Relaxed structures from a DFT study of these cases:
- an O vacancy with 2 N in place of 2 O beside it near the interface of amorphous HfO2 on amorphous In3GaZn2O8
- an O vacancy near the interface of amorphous HfO2 on amorphous In3GaZn2O8

They can include metastable forms and reference structures, such as a clean host or a free molecule. Learned potentials proposed many of the starting structures, and made any amorphous part.

A periodic cell (Ga10Hf40In30N2O157Zn20, charge -1, net moment 1 μB), relaxed in r2SCAN:
259
Lattice="11 0 0 0 11 0 0 0 26.6804" pbc="T T T"
In 1.657 9.262 0.235
O 4.306 5.716 0.314
O 4.985 0.045 0.529
O 3.414 8.263 0.686
Ga 0.795 4.088 0.752
In 9.574 1.831 0.932
O 10.474 5.401 0.908
Zn 5.019 1.907 1.101
O 0.365 7.789 1.105
O 6.967 5.312 1.433
Zn 6.871 7.403 1.447
O 7.388 9.669 1.457
O 8.818 7.349 1.556
In 9.563 9.4 1.769
O 0.534 2.612 1.911
In 4.808 9.507 1.932
O 0.645 10.224 1.877
In 1.83 0.963 2.011
O 1.901 5.053 1.992
In 3.617 6.505 2.087
Zn 7.172 0.423 2.271
In 8.852 5.274 2.337
O 3.523 2.172 2.432
Ga 0.693 6.464 2.397
O 9.188 0.418 2.47
O 6.397 2.289 2.504
Zn 5.905 4.135 2.484
O 9.108 3.208 2.753
O 5.33 7.619 2.754
O 3.076 10.414 2.92
Zn 2.995 3.813 3.322
O 2.079 7.358 3.265
O 4.564 5.035 3.466
O 5.737 10.711 3.52
O 10.468 5.941 3.661
In 1.478 9.256 3.687
Zn 4.196 0.849 3.837
O 10.212 9.095 3.868
Zn 7.72 2.46 3.974
In 10.967 3.384 3.99
O 0.663 1.263 4.248
O 7.851 5.63 4.233
In 9.899 0.132 4.508
In 5.719 6.601 4.669
In 9.198 7.385 4.677
O 1.823 3.963 4.81
O 7.244 8.12 4.838
O 7.96 0.708 4.932
In 6.597 9.963 5.312
O 3.449 1.347 5.486
O 9.745 3.636 5.627
O 7.003 3.12 5.684
O 3.786 6.924 5.664
O 1.796 9.331 5.736
Ga 8.045 4.668 5.861
In 1.497 1.114 6.237
In 2.599 5.255 6.273
O 4.703 9.715 6.305
O 6.296 5.551 6.368
O 10.598 0.047 6.511
Ga 3.3 8.487 6.508
O 9.872 7.941 6.553
Ga 4.218 0.416 6.902
Zn 5.471 3.609 6.938
In 7.603 1.45 6.957
Zn 0.284 9.183 6.989
O 7.432 10.37 7.193
O 5.538 1.571 7.387
O 8.817 5.314 7.433
O 0.968 5.525 7.475
O 3.837 4.317 7.591
In 10.547 3.968 7.668
O 2.689 0.251 7.879
O 0.819 2.239 7.922
Ga 9.138 7.042 7.946
O 9.051 2.342 8.082
Zn 6.267 6.1 8.177
O 2.759 8.108 8.227
In 10.276 0.601 8.579
O 7.529 7.561 8.732
O 6.327 4.111 8.812
O 0.45 9.794 8.855
Zn 1.456 6.711 8.989
In 7.015 9.662 9.076
O 10.406 7.031 9.293
Zn 5.39 1.282 9.399
Zn 2.076 1.939 9.383
In 2.601 9.776 9.541
O 4.971 10.349 9.576
O 7.257 1.266 9.7
In 4.339 4.428 9.711
O 9.024 10.061 9.736
O 3.929 2.365 9.794
In 7.992 3.387 9.78
O 10.008 4.252 9.814
O 5.26 6.499 9.816
O 2.605 5.694 10.254
Ga 10.491 8.822 10.264
O 10.365 1.253 10.541
O 1.307 8.106 10.714
O 2.295 0.44 10.757
Ga 9.805 5.921 10.801
In 6.998 7.095 10.983
O 1.61 2.955 11.199
O 7.993 5.289 11.189
In 3.77 7.166 11.176
O 6.691 9.138 11.17
In 8.465 0.599 11.25
O 9.165 7.679 11.338
In 10.571 3.079 11.641
O 3.561 9.149 11.609
Ga 5.16 10.115 11.557
Zn 0.734 0.422 11.826
O 8.432 2.739 11.849
In 3.624 1.952 11.924
N 4.228 4.061 11.949
O 10.776 9.732 12.108
O 5.479 0.86 12.231
In 2.154 4.739 12.153
O 10.901 5.256 12.179
O 5.457 6.809 12.539
In 1.337 8.393 12.804
Zn 7.835 4.269 12.929
O 8.062 10.732 13.044
In 9.117 8.822 13.102
O 10.834 1.521 13.175
Ga 5.171 5.028 13.197
O 2.579 6.647 13.188
O 2.665 1.016 13.602
O 5.226 9.848 13.705
O 10.703 7.513 13.873
O 1.228 3.939 13.966
Zn 5.85 8.015 14.044
O 7.726 7.78 14.133
Hf 6.396 0.39 14.215
Hf 10.959 5.593 14.338
O 9.113 4.635 14.361
Zn 3.402 10.359 14.354
Zn 9.802 0.748 14.692
Hf 1.218 2.037 14.685
O 2.241 8.794 14.711
N 4.481 5.269 14.929
O 5.268 1.993 15.063
Hf 3.216 6.903 15.257
O 0.539 0.001 15.421
O 8.133 0.321 15.413
Zn 8.304 6.726 15.56
O 10.432 2.468 15.65
O 4.876 8.042 15.732
Hf 5.731 3.929 15.837
O 1.504 5.94 15.795
O 2.51 2.389 16.236
O 10.009 5.937 16.234
O 5.868 10.786 16.206
O 7.519 2.749 16.315
Hf 9.212 3.877 16.4
O 7.062 5.369 16.38
O 3.181 10.7 16.36
Hf 1.388 9.721 16.648
Hf 4.376 1.219 16.819
O 7.652 7.916 17.08
Hf 7.846 0.905 17.302
O 2.526 7.795 17.33
O 10.835 8.261 17.328
Hf 5.849 8.95 17.274
O 4.678 3.462 17.406
O 0.168 4.113 17.582
Hf 0.646 6.373 17.614
O 9.573 10.666 17.66
Hf 2.026 3.291 17.929
O 8.67 4.622 18.225
O 5.982 1.303 18.293
O 9.246 2.038 18.3
Hf 7.111 5.997 18.349
Hf 9.098 8.799 18.32
O 5.324 7.301 18.401
O 7.293 10.057 18.51
O 1.404 10.595 18.502
O 3.408 1.849 18.671
O 2.216 5.183 18.706
O 4.627 9.787 18.753
O 0.898 2.084 19.069
Hf 3.512 8.053 19.182
Hf 10.528 0.507 19.278
Hf 10.091 3.646 19.422
O 6.11 4.733 19.413
Hf 5.239 2.97 19.462
O 10.694 5.857 19.506
O 8.361 7.167 19.486
O 1.477 7.713 19.78
O 10.143 9.397 19.935
Hf 2.635 0.545 20.074
Hf 6.249 10.972 20.157
O 6.824 2.249 20.523
Hf 1.539 5.768 20.626
O 3.69 6.616 20.608
O 9.926 1.924 20.732
O 8.755 4.447 20.748
O 4.58 1.052 20.759
O 2.983 9.585 20.767
O 0.766 0.103 21.005
O 0.561 3.974 21.001
O 4.299 3.706 21.125
Hf 9.302 6.331 21.147
O 7.99 10.858 21.058
Hf 0.729 9.03 21.243
O 2.346 1.91 21.633
O 5.835 9.589 21.663
O 0.105 6.957 21.904
Hf 7.475 3.453 21.964
Hf 0.405 2.125 22.064
O 8.022 7.608 22.073
Hf 4.41 5.53 22.189
O 6.421 5.175 22.384
O 2.288 5.659 22.508
Hf 7.976 9.567 22.538
Hf 4.029 9.205 22.638
Hf 4.117 2.188 22.664
O 10.095 9.382 22.74
O 1.995 8.571 22.851
O 8.871 5.385 23.068
O 4.018 0.123 23.169
O 6.152 2.336 23.223
O 4.816 7.349 23.247
O 8.806 2.647 23.295
O 4.037 4.091 23.607
O 0.585 0.658 23.7
O 0.385 3.237 23.792
Hf 7.257 6.594 23.791
Hf 1.349 6.878 23.811
O 8.5 10.918 24.178
O 7.2 8.618 24.285
Hf 9.68 4.223 24.549
O 3.181 1.938 24.605
Hf 10.404 10.231 24.592
Hf 7.466 1.716 24.691
O 3.811 9.217 24.829
O 6.063 0.198 24.92
O 10.934 5.902 24.907
O 5.763 5.809 25.008
O 2.797 6.302 25.035
O 0.53 8.51 25.205
Hf 4.061 0.17 25.281
Hf 1.102 1.888 25.272
O 8.02 3.507 25.529
O 8.407 6.227 25.473
Hf 3.809 4.282 25.578
Hf 4.48 7.368 25.578
Hf 7.232 9.876 26.046
O 10.748 0.561 26.139
O 10.564 3.126 26.195
O 9.237 9.145 26.174
O 5.269 3.132 26.326
O 2.111 3.517 26.287
Zn 6.718 4.684 26.316
Hf 10.009 7.12 26.328
O 2.307 0.321 26.489
O 7.883 0.948 26.622
O 5.981 8.305 26.607

A periodic cell (Ga10Hf40In30N2O157Zn20, charge +2), relaxed in r2SCAN:
259
Lattice="11 0 0 0 11 0 0 0 26.6804" pbc="T T T"
O 4.332 5.715 0.334
In 1.719 9.248 0.271
O 5.05 0.008 0.532
O 3.466 8.247 0.743
Ga 0.845 4.073 0.753
O 10.531 5.398 0.925
In 9.632 1.825 0.957
Zn 5.054 1.887 1.061
O 0.399 7.792 1.144
O 6.988 5.298 1.445
Zn 6.917 7.398 1.423
O 7.432 9.628 1.477
O 8.864 7.337 1.61
In 9.634 9.393 1.811
O 0.576 2.609 1.923
O 0.729 10.206 1.942
In 1.887 0.953 2.005
O 1.938 5.014 2.043
In 4.856 9.5 1.966
In 3.664 6.485 2.114
Zn 7.225 0.421 2.194
In 8.885 5.264 2.325
O 3.562 2.183 2.401
Ga 0.744 6.454 2.408
O 9.243 0.408 2.497
O 6.389 2.261 2.527
Zn 5.917 4.113 2.481
O 9.136 3.204 2.775
O 5.393 7.605 2.774
O 3.155 10.424 2.983
Zn 3.02 3.783 3.349
O 2.136 7.316 3.319
O 4.588 5.016 3.507
O 5.831 10.703 3.53
O 10.544 5.885 3.683
In 1.589 9.233 3.747
Zn 4.325 0.905 3.773
Zn 7.758 2.371 3.939
O 10.305 9.109 3.919
In 10.989 3.447 3.959
O 7.933 5.656 4.221
O 0.724 1.344 4.271
In 10.016 0.159 4.538
In 5.803 6.596 4.637
In 9.286 7.387 4.674
O 1.876 3.842 4.927
O 8.074 0.692 4.981
O 7.321 8.086 4.969
In 6.685 9.964 5.302
O 3.618 1.482 5.425
O 7.106 3.082 5.649
O 9.85 3.715 5.675
Ga 8.132 4.654 5.809
O 3.91 6.903 5.801
O 1.903 9.166 5.815
In 1.632 1.528 6.194
In 2.659 5.275 6.239
O 6.32 5.448 6.279
O 4.781 9.736 6.371
O 9.998 8.029 6.535
O 10.793 0.183 6.566
Ga 3.426 8.473 6.608
Ga 4.296 0.477 6.819
Zn 5.508 3.582 6.751
In 7.657 1.475 6.987
Zn 0.369 9.322 6.968
O 7.457 10.411 7.196
O 8.843 5.459 7.385
O 5.572 1.616 7.468
O 3.825 4.152 7.519
O 1.095 5.596 7.541
O 2.73 0.415 7.748
In 10.583 4.076 7.689
Ga 9.188 7.193 7.897
O 0.948 2.431 8.016
Zn 6.582 6.137 8
O 9.124 2.384 8.096
O 2.931 8.148 8.452
In 10.452 0.726 8.579
O 6.505 4.115 8.653
O 7.605 7.696 8.713
Zn 1.322 6.953 8.852
O 0.553 9.717 8.949
In 6.971 9.818 9.067
O 10.402 7.179 9.332
In 4.604 4.469 9.428
In 2.675 10.121 9.41
Zn 5.365 1.381 9.473
O 5.357 6.541 9.472
Zn 2.178 2.26 9.561
O 4.862 10.469 9.613
O 7.254 1.255 9.712
O 9.019 10.183 9.676
In 8.071 3.389 9.752
O 10.054 4.342 9.8
O 4.122 2.604 10.199
Ga 10.276 8.937 10.203
In 3.811 7.354 10.527
O 10.427 1.267 10.55
O 2.329 0.666 10.716
Ga 9.718 5.96 10.795
O 1.701 6.953 10.867
In 6.99 7.194 10.904
O 7.919 5.339 11.099
O 6.597 9.245 11.08
O 1.656 3.22 11.241
O 3.783 5.243 11.187
In 8.483 0.639 11.274
O 9.098 7.748 11.336
O 3.311 9.162 11.444
Ga 5.023 10.143 11.584
In 10.594 3.079 11.676
Zn 0.833 0.403 11.846
O 8.467 2.769 11.793
O 0.053 9.534 11.873
In 1.855 5.079 12.051
O 10.696 5.262 12.229
O 5.524 0.854 12.306
In 3.809 2.199 12.31
O 5.344 7.128 12.284
In 1.578 8.251 12.627
Zn 7.728 4.227 12.868
Ga 4.582 5.548 12.898
O 10.778 1.459 13.117
O 8.259 10.67 13.075
In 9.287 8.764 13.161
O 2.524 1.033 13.538
O 2.871 6.475 13.472
O 5.025 9.78 13.588
N 4.435 3.817 13.717
N 5.976 4.471 13.651
O 10.883 7.473 13.783
O 1.092 3.971 13.927
Zn 5.85 8.038 13.937
O 7.733 7.825 14.108
Hf 6.338 0.226 14.248
O 8.955 4.704 14.384
Hf 10.854 5.565 14.406
Zn 3.279 10.464 14.37
Zn 9.643 0.7 14.612
O 2.134 8.862 14.614
Hf 1.071 2.051 14.683
O 5.254 1.704 15.107
O 0.356 0.007 15.387
O 8.004 0.269 15.471
Zn 8.084 6.578 15.484
Hf 2.928 7.268 15.467
O 10.273 2.473 15.551
Hf 5.742 3.702 15.599
O 4.879 7.687 15.623
O 1.448 5.924 15.849
O 5.649 10.519 16.082
O 2.345 2.338 16.218
O 9.91 5.938 16.249
O 7.425 2.71 16.265
O 6.792 5.327 16.346
O 2.951 10.705 16.314
Hf 9.117 3.865 16.402
Hf 1.151 9.819 16.75
Hf 4.262 1.107 16.865
O 7.566 7.826 17.058
O 4.561 3.368 17.216
Hf 5.764 8.823 17.196
Hf 7.773 0.883 17.349
O 2.381 7.985 17.304
O 10.702 8.261 17.376
O 0.054 4.088 17.559
Hf 0.524 6.365 17.661
O 9.459 10.645 17.708
Hf 1.95 3.301 17.902
O 9.176 2.06 18.242
O 8.531 4.606 18.2
O 5.896 1.229 18.258
Hf 6.987 5.956 18.312
O 5.178 7.332 18.415
Hf 8.953 8.754 18.363
O 4.451 9.887 18.494
O 7.157 9.97 18.467
O 1.196 10.695 18.528
O 3.305 1.861 18.661
O 2.098 5.184 18.688
O 0.821 2.143 19.138
Hf 10.4 0.551 19.297
O 5.862 4.784 19.314
Hf 5.176 2.965 19.417
Hf 9.995 3.668 19.43
Hf 3.535 8.166 19.404
O 10.603 5.857 19.492
O 8.247 7.138 19.49
O 1.434 7.719 19.76
O 9.941 9.44 20.024
Hf 5.836 10.667 20.02
Hf 2.433 0.687 20.123
O 6.766 2.41 20.471
Hf 1.475 5.778 20.647
O 3.564 6.557 20.644
O 4.465 1.011 20.711
O 9.746 1.955 20.724
O 8.651 4.491 20.719
O 2.653 9.724 20.747
O 5.008 9.015 20.892
O 0.559 0.184 21.041
O 0.422 3.993 21.038
O 4.244 3.657 21.123
Hf 9.235 6.334 21.148
Hf 0.644 9.059 21.217
O 7.292 10.61 21.345
O 2.244 1.925 21.737
O 0.056 6.965 21.878
Hf 7.451 3.441 21.976
Hf 0.252 2.152 22.108
O 7.988 7.611 22.098
Hf 4.37 5.475 22.192
O 6.385 5.173 22.376
O 2.225 5.617 22.533
Hf 3.862 9.119 22.613
Hf 4.118 2.136 22.653
Hf 8.171 9.523 22.674
O 1.927 8.546 22.831
O 10.184 9.385 22.819
O 4.168 0.02 23.119
O 8.835 5.363 23.085
O 6.163 2.33 23.247
O 8.871 2.604 23.281
O 4.765 7.349 23.265
O 4.015 4.044 23.609
O 0.568 0.673 23.741
O 0.415 3.252 23.826
Hf 7.239 6.57 23.807
Hf 1.335 6.842 23.837
O 7.244 8.635 24.274
O 8.585 10.916 24.271
O 3.197 1.832 24.564
Hf 9.703 4.202 24.55
Hf 7.491 1.706 24.701
Hf 10.484 10.239 24.707
O 6.114 0.179 24.939
O 10.913 5.898 24.915
O 3.725 9.186 24.867
O 5.74 5.781 25.003
O 2.79 6.286 25.06
Hf 4.11 0.112 25.269
Hf 1.158 1.886 25.28
O 0.57 8.491 25.255
O 8.035 3.503 25.51
O 8.392 6.263 25.507
Hf 3.859 4.293 25.584
Hf 4.471 7.366 25.599
Hf 7.272 9.872 26.078
O 10.833 0.553 26.223
O 10.593 3.122 26.21
O 9.279 9.139 26.226
O 5.309 3.12 26.31
O 2.169 3.502 26.29
Zn 6.753 4.69 26.318
Hf 10.028 7.112 26.359
O 2.376 0.306 26.52
O 6.022 8.282 26.573
O 7.905 0.956 26.677

A periodic cell (Ga10Hf40In30N2O157Zn20, charge +2, net moment 2 μB), relaxed in r2SCAN:
259
Lattice="11 0 0 0 11 0 0 0 26.6804" pbc="T T T"
O 4.339 5.723 0.341
In 1.725 9.248 0.28
O 5.069 10.993 0.527
Ga 0.84 4.074 0.749
O 3.47 8.246 0.744
O 10.513 5.385 0.91
In 9.63 1.822 0.954
Zn 5.053 1.87 1.063
O 0.41 7.773 1.139
O 6.983 5.295 1.438
Zn 6.912 7.391 1.434
O 7.431 9.625 1.484
O 8.863 7.33 1.605
In 9.63 9.382 1.804
O 0.574 2.608 1.915
O 0.717 10.191 1.935
In 1.866 0.942 2.022
O 1.936 5.027 2.012
In 4.857 9.491 1.97
In 3.656 6.486 2.12
Zn 7.221 0.407 2.223
In 8.875 5.252 2.315
O 3.556 2.157 2.393
Ga 0.734 6.444 2.413
O 9.24 0.396 2.485
O 6.387 2.252 2.514
Zn 5.911 4.106 2.467
O 9.124 3.189 2.742
O 5.384 7.595 2.774
O 3.141 10.401 2.969
Zn 3.01 3.772 3.303
O 2.12 7.301 3.332
O 4.579 5 3.492
O 5.812 10.693 3.533
O 10.519 5.869 3.672
In 1.575 9.222 3.749
Zn 4.301 0.882 3.775
Zn 7.753 2.379 3.923
In 10.964 3.41 3.946
O 10.296 9.074 3.905
O 0.701 1.293 4.236
O 7.898 5.626 4.212
In 9.983 0.117 4.517
In 5.782 6.57 4.646
In 9.255 7.362 4.655
O 1.839 3.842 4.837
O 8.041 0.67 4.94
O 7.296 8.069 4.927
In 6.666 9.935 5.307
O 3.543 1.407 5.419
O 7.058 3.069 5.619
O 9.785 3.647 5.636
O 3.878 6.889 5.744
Ga 8.084 4.634 5.804
O 1.897 9.187 5.819
In 1.57 1.401 6.177
In 2.596 5.268 6.155
O 6.3 5.452 6.315
O 4.766 9.726 6.352
O 10.747 0.095 6.52
O 9.919 7.983 6.529
Ga 3.424 8.447 6.581
Zn 5.475 3.556 6.724
Ga 4.269 0.453 6.817
In 7.644 1.438 6.923
Zn 0.335 9.217 6.958
O 7.492 10.366 7.19
O 5.582 1.574 7.406
O 3.784 4.128 7.384
O 8.792 5.368 7.395
O 1.009 5.546 7.432
In 10.532 4.008 7.646
O 2.741 0.451 7.825
O 0.848 2.339 7.937
Ga 9.123 7.116 7.888
O 9.074 2.317 8.088
Zn 6.504 6.024 8.1
O 2.997 8.117 8.406
In 10.348 0.586 8.549
O 6.378 4.048 8.711
O 7.532 7.596 8.727
O 0.569 9.746 8.88
Zn 1.351 6.626 8.973
In 7.039 9.732 9.07
O 10.356 7.026 9.255
Zn 5.397 1.329 9.402
Zn 2.14 2.088 9.37
In 4.373 4.46 9.36
In 2.676 10.022 9.394
O 4.91 10.406 9.592
O 7.27 1.145 9.709
In 7.997 3.308 9.735
O 5.343 6.394 9.713
O 9.1 10.006 9.71
O 10.006 4.252 9.782
O 4.029 2.518 9.948
O 2.731 5.556 10.161
Ga 10.542 8.775 10.245
In 3.694 7.399 10.431
O 10.406 1.178 10.52
O 2.33 0.542 10.739
O 1.297 7.752 10.695
Ga 9.785 5.918 10.758
In 7.005 7.12 10.969
O 1.621 2.996 11.134
O 7.959 5.273 11.136
O 6.641 9.162 11.114
In 8.514 0.51 11.247
O 9.162 7.656 11.347
O 3.475 9.116 11.53
In 10.593 3.004 11.55
Ga 5.103 10.114 11.568
O 8.432 2.697 11.787
Zn 0.786 0.38 11.857
In 3.588 1.923 11.981
In 2.012 4.8 12.045
O 10.935 9.629 12.038
O 5.461 0.874 12.232
O 10.802 5.187 12.184
N 4.088 3.987 12.45
O 5.478 6.915 12.484
In 1.524 8.287 12.707
Zn 8.256 4.324 12.786
O 10.812 1.515 13.134
In 9.267 8.777 13.125
O 8.149 10.688 13.079
Ga 4.494 5.613 13.244
O 2.696 6.512 13.274
O 2.571 0.981 13.573
O 5.161 9.863 13.646
O 10.849 7.452 13.824
O 1.213 3.941 13.948
Zn 5.941 8.114 13.975
O 7.798 7.805 14.129
Hf 6.359 0.407 14.208
O 9.013 4.708 14.42
Hf 10.977 5.57 14.406
Zn 3.359 10.386 14.368
Zn 9.72 0.753 14.633
Hf 1.157 2.044 14.697
O 2.221 8.796 14.669
O 5.243 2.003 15.047
N 4.453 5.406 15.12
O 0.424 0.008 15.407
O 8.046 0.448 15.423
Hf 3.087 7.135 15.503
O 10.38 2.513 15.595
Zn 8.264 6.71 15.576
O 4.925 8.001 15.655
Hf 5.728 3.851 15.909
O 1.488 5.917 15.863
O 5.777 10.772 16.14
O 2.46 2.415 16.226
O 9.992 5.941 16.246
O 3.047 10.736 16.309
O 7.46 2.808 16.371
O 6.919 5.426 16.357
Hf 9.199 3.887 16.458
Hf 1.264 9.792 16.711
Hf 4.3 1.171 16.874
O 7.624 7.923 17.075
Hf 5.81 8.952 17.221
Hf 7.787 0.931 17.346
O 2.48 7.902 17.332
O 4.644 3.407 17.4
O 10.772 8.287 17.379
O 0.104 4.115 17.604
Hf 0.609 6.404 17.688
O 9.478 10.693 17.685
Hf 1.975 3.319 17.934
O 9.225 2.106 18.242
O 8.596 4.679 18.225
O 5.931 1.284 18.315
Hf 7.049 6.046 18.36
O 5.277 7.407 18.42
Hf 9.021 8.813 18.362
O 4.483 9.937 18.515
O 7.21 10.042 18.509
O 1.252 10.695 18.496
O 3.34 1.863 18.665
O 2.161 5.187 18.718
O 0.869 2.146 19.148
Hf 10.454 0.575 19.274
O 5.952 4.815 19.327
Hf 3.587 8.177 19.408
Hf 5.237 2.991 19.506
Hf 10.027 3.694 19.462
O 10.655 5.883 19.511
O 8.313 7.199 19.514
O 1.475 7.729 19.759
O 9.994 9.49 20.015
Hf 2.482 0.689 20.12
Hf 5.887 10.711 20.053
O 6.83 2.444 20.53
O 4.508 1.053 20.736
O 9.799 1.961 20.724
O 8.684 4.516 20.735
Hf 1.515 5.792 20.664
O 3.614 6.583 20.658
O 2.699 9.726 20.746
O 5.059 9.048 20.907
O 0.614 0.194 21.029
O 0.465 4.006 21.047
O 4.267 3.695 21.155
Hf 9.276 6.355 21.17
Hf 0.685 9.079 21.22
O 7.331 10.651 21.382
O 2.283 1.936 21.736
O 0.091 6.984 21.893
Hf 7.496 3.49 22.034
Hf 0.297 2.152 22.114
O 8.022 7.619 22.117
Hf 4.389 5.506 22.235
O 6.401 5.203 22.397
O 2.252 5.644 22.547
Hf 3.895 9.137 22.618
Hf 4.142 2.156 22.68
Hf 8.197 9.535 22.689
O 1.955 8.568 22.834
O 10.212 9.4 22.813
O 4.188 0.035 23.126
O 8.844 5.352 23.093
O 6.186 2.361 23.27
O 8.903 2.606 23.301
O 4.794 7.37 23.28
O 4.027 4.058 23.632
O 0.593 0.676 23.741
O 0.443 3.256 23.83
Hf 7.254 6.586 23.825
Hf 1.349 6.869 23.85
O 7.261 8.647 24.283
O 8.609 10.921 24.276
O 3.214 1.837 24.575
Hf 9.728 4.2 24.565
Hf 7.513 1.704 24.709
Hf 10.504 10.244 24.712
O 6.128 0.183 24.936
O 10.925 5.907 24.911
O 3.741 9.193 24.87
O 5.749 5.789 25.009
O 2.8 6.297 25.066
Hf 4.123 0.114 25.278
Hf 1.177 1.884 25.289
O 0.586 8.498 25.255
O 8.05 3.505 25.517
O 8.402 6.264 25.509
Hf 3.863 4.301 25.605
Hf 4.481 7.373 25.611
Hf 7.277 9.877 26.089
O 10.846 0.552 26.225
O 10.603 3.111 26.204
O 9.289 9.141 26.228
O 5.308 3.126 26.33
O 2.173 3.503 26.294
Zn 6.756 4.682 26.314
Hf 10.034 7.111 26.363
O 2.385 0.304 26.523
O 6.034 8.281 26.575
O 7.914 0.952 26.674
